Relaxed structures: Fm-3m TaN(100) on P6/mmm YB2(10-11)

5 cells of TaN(100) on 3 of YB2(10-11), with [031] along [1-10-1]; the film is strained by +0.8% and −2.2% in the plane and +0.6% along its normal. The learned potential PET-MAD placed the film on the substrate, for up to three pairs of terminations. DFT then relaxed up to 6 Å on each side of the interface, with the rest of the substrate held and the rest of the film rigid, and the same atoms of each slab alone.

The interface (36 B, 30 N, 30 Ta and 18 Y atoms), relaxed in r2SCAN+rVV10:
114
Lattice="-4.9437 -4.8007 0 4.9437 -4.8007 0 0 0 40.32" pbc="T T F"
B 0.003 -6.433 7.4
Y -3.295 -3.763 7.359
Y 0.001 -3.763 7.359
Y 3.296 -3.763 7.359
B -1.645 -1.632 7.4
B 1.65 -1.632 7.4
B -1.647 -5.883 7.865
B 1.649 -5.883 7.865
B 0.001 -1.083 7.865
B 0 -9.447 9.407
B -1.648 -4.646 9.407
B 1.648 -4.646 9.407
Y 0 -6.807 9.845
Y -1.648 -2.006 9.845
Y 1.648 -2.006 9.845
B -3.297 -4.107 10.132
B -0.001 -4.107 10.132
B 3.295 -4.107 10.132
B -1.647 -7.781 11.713
B 1.649 -7.781 11.713
B 0.001 -2.981 11.713
Y -1.648 -5.091 12.085
Y 1.648 -5.091 12.085
Y 0 -0.29 12.085
B 0 -7.208 12.468
B -1.648 -2.408 12.468
B 1.648 -2.408 12.468
B -3.296 -6.077 13.998
B 0 -6.077 13.998
B 3.296 -6.077 13.998
Y -3.296 -3.394 14.38
Y 0 -3.394 14.38
Y 3.296 -3.394 14.38
B -1.645 -5.511 14.754
B 1.649 -5.513 14.757
B -0.003 -0.714 14.757
B 0.002 -9.172 16.296
B -1.646 -4.374 16.298
B 1.642 -4.38 16.294
Y 1.649 -1.666 16.637
Y 0.001 -6.478 16.681
Y -1.655 -1.683 16.661
B -3.297 -3.818 17.064
B -0.006 -3.846 17.055
B 3.31 -3.824 17.059
B -1.636 -7.456 18.545
B -0.018 -2.666 18.502
B 1.634 -7.45 18.55
Y -4.923 -4.8 19.034
B 1.63 -2.156 19.049
Y 1.69 -4.782 19.064
Y -1.629 -4.703 19.13
B -1.649 -2.045 19.16
B -0.062 -6.896 19.26
Ta 0.906 -2.479 20.996
Ta 3.053 -6.412 21.531
N 1.849 -4.422 21.499
N -1.061 -3.626 21.52
N 0.004 -0.594 21.474
Ta -1.079 -8.201 21.676
N 1.06 -7.313 21.691
N -2.232 -6.387 21.695
Ta -0.083 -5.569 21.716
Ta -3.14 -4.384 21.86
Ta 1.791 -4.548 23.695
Ta -0.252 -0.699 23.681
Ta 0.665 -7.424 23.807
Ta -2.081 -6.412 23.806
Ta -1.145 -3.492 23.752
N 2.71 -6.434 24.039
N -0.155 -5.411 24.039
N -3.155 -4.51 24.012
N 3.694 -3.607 24.039
N 0.867 -2.562 23.997
N 1.841 -4.491 25.925
N -0.133 -0.665 25.915
N 0.849 -7.373 25.99
N -2.083 -6.417 26.002
N -1.11 -3.53 25.957
Ta -1.105 -8.353 26.308
Ta 2.858 -6.408 26.296
Ta -0.083 -5.428 26.316
Ta -3.063 -4.488 26.29
Ta 0.883 -2.564 26.281
Ta 0.507 -7.414 28.285
Ta -2.459 -6.454 28.285
Ta 1.496 -4.533 28.285
Ta -1.47 -3.573 28.285
Ta -0.481 -0.693 28.285
N 2.477 -6.457 28.507
N -0.489 -5.497 28.507
N -3.456 -4.536 28.507
N 3.466 -3.576 28.507
N 0.499 -2.616 28.507
N 0.573 -7.412 30.506
N -2.393 -6.452 30.506
N 1.562 -4.531 30.506
N -1.405 -3.571 30.506
N -0.416 -0.691 30.506
Ta 2.546 -6.451 30.766
Ta -0.42 -5.491 30.766
Ta -3.386 -4.531 30.766
Ta 3.535 -3.571 30.766
Ta 0.569 -2.611 30.766
Ta 0.479 -7.421 32.693
Ta -2.488 -6.461 32.693
Ta 1.467 -4.54 32.693
Ta -1.499 -3.58 32.693
Ta -0.51 -0.7 32.693
N 2.46 -6.46 33.06
N -0.507 -5.5 33.06
N -3.473 -4.539 33.06
N 3.448 -3.579 33.06
N 0.482 -2.619 33.06

The strained slab of Fm-3m TaN(100) alone (30 N and 30 Ta atoms), relaxed in r2SCAN+rVV10:
60
Lattice="-4.9437 -4.8007 0 4.9437 -4.8007 0 0 0 25.6" pbc="T T F"
N 0.999 -7.328 6.927
N -1.967 -6.368 6.923
N 1.987 -4.448 6.924
N -0.978 -3.487 6.923
N 0.011 -0.606 6.925
Ta -0.982 -8.287 7.337
Ta 2.976 -6.366 7.337
Ta 0.007 -5.406 7.336
Ta -2.957 -4.446 7.336
Ta 0.997 -2.526 7.336
Ta 0.98 -7.329 9.273
Ta -1.986 -6.369 9.272
Ta 1.969 -4.449 9.272
Ta -0.998 -3.489 9.272
Ta -0.009 -0.608 9.272
N -0.989 -8.286 9.542
N 2.966 -6.366 9.543
N 0 -5.406 9.542
N -2.967 -4.446 9.542
N 0.987 -2.526 9.541
N 1.057 -7.309 11.477
N -1.91 -6.349 11.477
N 2.046 -4.428 11.476
N -0.921 -3.469 11.477
N 0.068 -0.588 11.477
Ta -0.897 -8.262 11.843
Ta 3.059 -6.342 11.843
Ta 0.092 -5.381 11.843
Ta -2.874 -4.421 11.843
Ta 1.081 -2.501 11.843
Ta 0.72 -7.374 13.817
Ta -2.246 -6.414 13.817
Ta 1.709 -4.494 13.817
Ta -1.258 -3.534 13.817
Ta -0.269 -0.653 13.817
N -1.266 -8.337 14.039
N 2.689 -6.417 14.039
N -0.277 -5.457 14.039
N -3.243 -4.497 14.039
N 0.712 -2.577 14.039
N 0.785 -7.372 16.038
N -2.181 -6.412 16.038
N 1.774 -4.492 16.038
N -1.192 -3.532 16.038
N -0.203 -0.651 16.038
Ta -1.196 -8.332 16.299
Ta 2.759 -6.412 16.299
Ta -0.207 -5.452 16.299
Ta -3.174 -4.492 16.299
Ta 0.781 -2.571 16.299
Ta 0.691 -7.381 18.225
Ta -2.275 -6.421 18.225
Ta 1.68 -4.501 18.225
Ta -1.287 -3.541 18.225
Ta -0.298 -0.66 18.225
N -1.283 -8.34 18.593
N 2.672 -6.42 18.593
N -0.294 -5.46 18.593
N -3.26 -4.5 18.593
N 0.694 -2.58 18.593
